Relaxed surfaces of PdTe5 (P-3m1)

Miller indices refer to the conventional cell with roughly a = 4.1 Å, c = 11.5 Å. A slab's termination, or an adsorbate's site, needn't be the most stable one. Unless it was free, the lattice is the bulk crystal's, which may come from another functional.

A (0001) slab (1 Pd and 5 Te atoms), relaxed in r2SCAN with the first 2 atoms held:
6
Lattice="4.1806 0 0 -2.0903 3.6205 0 0 0 23.1716" pbc="T T F"
Te 0 2.414 9.767
Te 2.09 1.207 12.237
Te 2.09 1.207 7.158
Pd 0 0 8.462
Te 0 0 14.104
Te 0 2.414 15.932

A (0001) slab (2 Pd and 10 Te atoms), relaxed in r2SCAN:
12
Lattice="4.1806 0 0 0 7.241 0 0 0 25.6417" pbc="T T F"
Te 0 7.157 7.805
Te 0 2.282 9.142
Te 2.09 5.678 9.32
Te 2.09 1.278 11.486
Te 0 4.895 11.459
Pd 0 0.033 12.81
Pd 2.09 3.587 12.831
Te 0 2.342 14.156
Te 2.09 5.967 14.183
Te 0 5.184 16.322
Te 2.09 1.339 16.5
Te 2.09 3.705 17.837

A (01-12) slab (5 Pd and 25 Te atoms), relaxed in r2SCAN:
30
Lattice="4.1806 0 0 0 13.4729 0 0 0 27.1161" pbc="T T F"
Te 2.09 2.056 6.565
Te 0 4.063 6.764
Te 2.09 6.356 7.177
Te 0 9.767 7.517
Pd 2.09 11.43 7.874
Te 0 13.101 7.981
Te 2.09 6.292 9.975
Te 0 8.813 10.121
Te 0 4.179 10.358
Te 2.09 11.625 10.673
Pd 0 13.382 10.718
Te 2.09 1.673 10.857
Te 0 0.195 13.402
Te 2.09 6.465 13.512
Pd 2.09 1.946 13.558
Te 0 8.682 13.558
Te 2.09 10.899 13.604
Te 0 3.697 13.714
Te 2.09 2.219 16.259
Pd 0 3.982 16.398
Te 2.09 5.74 16.443
Te 0 13.186 16.758
Te 0 8.552 16.995
Te 2.09 11.073 17.141
Te 0 4.263 19.135
Pd 2.09 5.935 19.242
Te 0 7.598 19.599
Te 2.09 11.009 19.939
Te 0 13.302 20.352
Te 2.09 1.835 20.551

A (10-10) slab (4 Pd and 20 Te atoms), relaxed in r2SCAN with the first 8 atoms held:
24
Lattice="4.1806 0 0 0 11.3617 0 0 0 27.5552" pbc="T T F"
Pd 0 0 11.967
Te 0 5.681 11.967
Te 2.09 1.314 13.174
Te 2.09 7.578 13.174
Te 0 3.784 14.381
Te 0 10.048 14.381
Pd 2.09 0 15.588
Te 2.09 5.681 15.588
Te 0 3.404 7.256
Te 0 9.811 7.272
Te 2.09 5.434 8.029
Pd 2.09 11.125 8.357
Te 0 7.522 8.947
Te 0 1.222 9.216
Te 2.09 9.881 11.017
Te 2.09 3.607 11.055
Te 0 1.481 16.539
Te 0 7.755 16.5
Te 2.09 10.14 18.339
Te 2.09 3.84 18.609
Pd 0 0.237 19.198
Te 0 5.927 19.526
Te 2.09 1.551 20.284
Te 2.09 7.958 20.299

A (01-13) slab (10 Pd and 50 Te atoms), relaxed in r2SCAN with the first 18 atoms held:
60
Lattice="8.3612 0 0 -2.0903 15.7181 0 0 0 27.3652" pbc="T T F"
Te 2.09 11.315 11.935
Te 6.271 11.315 11.935
Te 0 9.11 12.374
Te 4.181 9.11 12.374
Te 2.09 6.905 12.813
Te 6.271 6.905 12.813
Te 0 4.285 13.647
Te 4.181 4.285 13.647
Te 0 0.718 13.718
Te 4.181 0.718 13.718
Pd 2.09 2.502 13.683
Pd 6.271 2.502 13.683
Te 0 13.817 14.552
Te 4.181 13.817 14.552
Te 2.09 11.612 14.991
Te 6.271 11.612 14.991
Te 0 9.407 15.43
Te 4.181 9.407 15.43
Te 0.008 3.364 7.718
Te 2.23 1.723 7.93
Te 6.129 1.748 7.933
Te 4.193 8.223 8.52
Te 0.027 8.262 8.549
Te 2.09 14.594 8.574
Te 6.267 14.562 8.591
Pd 0.003 12.966 8.9
Pd 4.176 12.956 8.903
Te 2.078 11.273 8.993
Te 6.28 11.314 8.983
Te 2.184 6.412 9.422
Te 6.26 6.47 9.408
Te 4.204 4.367 10.404
Te 0.012 4.282 10.478
Te 2.091 1.608 10.867
Te 6.274 1.601 10.861
Pd 2.092 15.568 11.132
Pd 6.272 15.565 11.138
Te 0 13.889 11.57
Te 4.182 13.885 11.565
Te 2.09 6.833 15.796
Te 6.269 6.836 15.8
Pd -0.002 5.154 16.233
Pd 4.179 5.157 16.227
Te 2.089 3.396 16.498
Te 6.268 3.402 16.504
Te 4.169 0.721 16.887
Te -0.023 0.636 16.961
Te -0.094 14.31 17.944
Te 4.191 14.252 17.958
Te 0.013 9.449 18.372
Te 4.171 9.408 18.382
Pd 2.087 7.756 18.465
Pd 6.276 7.766 18.462
Te 0 6.128 18.791
Te 4.184 6.159 18.774
Te 2.063 12.46 18.816
Te 6.259 12.499 18.845
Te 1.951 3.281 19.435
Te 6.413 3.255 19.432
Te 4.173 1.64 19.647
